Relaxed point defects in TaCuS3 (Pnma)

Each is one defect in a periodic cell, named by the atoms that it adds and removes. Nearby atoms may have rearranged, and its site needn't be the most stable one. Unless it was free, the lattice is the bulk crystal's, which may come from another functional.

One interstitial H atom (Cu12HS36Ta12, charge +1), loosely relaxed in r2SCAN:
61
Lattice="9.5567 0 0 0 10.5273 0 0 0 11.8739" pbc="T T T"
S 2.686 0.873 1.196
S 8.813 0.903 1.205
S 2.688 4.401 1.192
S 8.812 4.375 1.204
S 2.656 7.902 1.157
S 8.782 7.898 1.179
Ta 1.098 2.628 1.413
Ta 1.013 6.157 1.543
Ta 1.007 9.622 1.545
S 5.591 2.627 2.107
S 5.598 6.131 2.103
S 5.596 9.648 2.101
Cu 6.971 7.893 2.543
Cu 6.977 0.878 2.551
Cu 6.978 4.379 2.556
Cu 2.202 0.776 3.411
Cu 2.197 4.475 3.406
Cu 2.198 7.892 3.382
S 0.779 6.167 3.819
S 0.775 9.615 3.822
S 0.987 2.628 3.869
H 9.222 2.662 4.19
Ta 5.781 2.621 4.381
Ta 5.792 6.143 4.377
Ta 5.791 9.626 4.375
S 4.016 0.871 4.779
S 7.411 0.87 4.789
S 4.017 4.394 4.777
S 7.413 4.385 4.792
S 4.008 7.896 4.764
S 7.423 7.893 4.774
S 2.155 2.629 7.139
S 5.555 2.625 7.128
S 2.152 6.136 7.127
S 5.556 6.137 7.121
S 2.152 9.649 7.128
S 5.555 9.642 7.121
Ta 3.781 0.879 7.539
Ta 3.782 4.396 7.538
Ta 3.773 7.901 7.532
S 8.761 7.896 8.048
S 8.761 0.883 8.073
S 8.763 4.383 8.073
Cu 7.37 2.633 8.507
Cu 7.372 6.14 8.489
Cu 7.372 9.651 8.489
Cu 2.595 2.633 9.365
Cu 2.584 6.14 9.359
Cu 2.585 9.651 9.36
S 3.974 0.876 9.811
S 3.974 4.391 9.81
S 3.97 7.897 9.801
Ta 8.516 0.867 10.339
Ta 8.518 4.401 10.339
Ta 8.541 7.898 10.315
S 0.781 2.626 10.73
S 6.91 2.628 10.735
S 0.765 6.134 10.722
S 6.906 6.144 10.718
S 0.764 9.647 10.723
S 6.905 9.638 10.718

One interstitial H atom (Cu12HS36Ta12, charge -1), loosely relaxed in r2SCAN:
61
Lattice="9.5567 0 0 0 10.5273 0 0 0 11.8739" pbc="T T T"
S 2.665 0.918 1.104
S 2.657 4.427 1.128
S 8.8 4.424 1.121
S 8.788 7.945 1.131
S 2.656 7.95 1.132
S 8.774 0.924 1.166
Ta 1.032 2.655 1.509
Ta 1.026 6.181 1.5
Ta 1.021 9.696 1.51
S 5.595 2.667 2.095
S 5.592 6.14 2.055
S 5.56 9.622 2.072
Cu 6.911 0.87 2.521
Cu 7.028 4.403 2.502
Cu 6.995 7.886 2.495
Cu 2.274 0.921 3.349
Cu 2.16 4.439 3.345
Cu 2.139 7.924 3.348
S 0.831 2.652 3.787
S 0.759 6.176 3.769
S 0.824 9.727 3.795
Ta 5.761 6.161 4.335
Ta 5.696 9.438 4.348
Ta 5.722 2.887 4.372
H 8.609 0.712 4.614
S 4.097 0.899 4.744
S 3.944 4.447 4.731
S 7.495 4.443 4.723
S 3.928 7.854 4.734
S 7.477 7.885 4.717
S 7.284 0.847 4.8
S 2.126 2.658 7.057
S 5.547 2.688 7.095
S 2.109 6.16 7.08
S 5.535 6.165 7.102
S 5.532 9.631 7.098
S 2.121 9.672 7.06
Ta 3.757 0.903 7.427
Ta 3.763 4.425 7.488
Ta 3.756 7.909 7.492
S 8.736 0.89 8.027
S 8.757 4.401 8.029
S 8.753 7.908 8.028
Cu 7.364 2.655 8.464
Cu 7.368 6.152 8.459
Cu 7.356 9.651 8.46
Cu 2.569 2.643 9.282
Cu 2.542 6.166 9.303
Cu 2.562 9.71 9.284
S 3.98 0.91 9.711
S 3.931 4.413 9.762
S 3.917 7.93 9.766
Ta 8.511 0.905 10.304
Ta 8.511 4.413 10.306
Ta 8.509 7.926 10.304
S 0.756 2.645 10.668
S 6.881 2.653 10.688
S 0.746 6.164 10.679
S 6.879 6.164 10.681
S 0.752 9.681 10.672
S 6.878 9.672 10.684

One interstitial H atom (Cu12HS36Ta12, atomic moments summing to 0.7 μB), loosely relaxed in r2SCAN:
61
Lattice="9.5567 0 0 0 10.5273 0 0 0 11.8739" pbc="T T T"
S 2.698 0.873 1.196
S 8.806 0.897 1.199
S 2.696 4.396 1.175
S 8.806 4.372 1.205
S 2.674 7.899 1.153
S 8.776 7.897 1.177
Ta 1.087 2.629 1.405
Ta 1.005 6.163 1.527
Ta 1.002 9.623 1.532
S 5.589 2.632 2.113
S 5.595 6.133 2.109
S 5.594 9.655 2.105
Cu 6.972 7.896 2.549
Cu 6.981 0.881 2.558
Cu 6.983 4.38 2.566
Cu 2.195 0.78 3.402
Cu 2.195 4.468 3.382
Cu 2.203 7.888 3.371
S 0.781 6.166 3.813
S 0.777 9.613 3.817
S 0.97 2.631 3.866
H 9.235 2.656 4.171
Ta 5.777 2.628 4.381
Ta 5.79 6.152 4.378
Ta 5.788 9.634 4.374
S 4.013 0.87 4.776
S 7.414 0.874 4.793
S 4.012 4.394 4.771
S 7.416 4.385 4.8
S 4.009 7.896 4.762
S 7.426 7.896 4.777
S 2.152 2.629 7.134
S 5.556 2.628 7.134
S 2.151 6.138 7.122
S 5.56 6.139 7.128
S 5.56 9.646 7.129
S 2.151 9.65 7.124
Ta 3.784 0.876 7.535
Ta 3.784 4.391 7.531
Ta 3.778 7.898 7.527
S 8.764 0.883 8.084
S 8.764 4.381 8.085
S 8.762 7.895 8.06
Cu 7.37 2.633 8.52
Cu 7.375 6.141 8.505
Cu 7.376 9.653 8.504
Cu 2.593 2.633 9.359
Cu 2.584 6.139 9.352
Cu 2.584 9.649 9.355
S 3.974 0.876 9.805
S 3.977 4.389 9.802
S 3.974 7.894 9.795
Ta 8.542 7.894 10.336
Ta 8.518 0.863 10.358
Ta 8.52 4.397 10.359
S 0.779 2.625 10.724
S 6.9 2.626 10.744
S 0.767 6.134 10.714
S 6.897 6.141 10.729
S 0.766 9.646 10.717
S 6.895 9.638 10.727
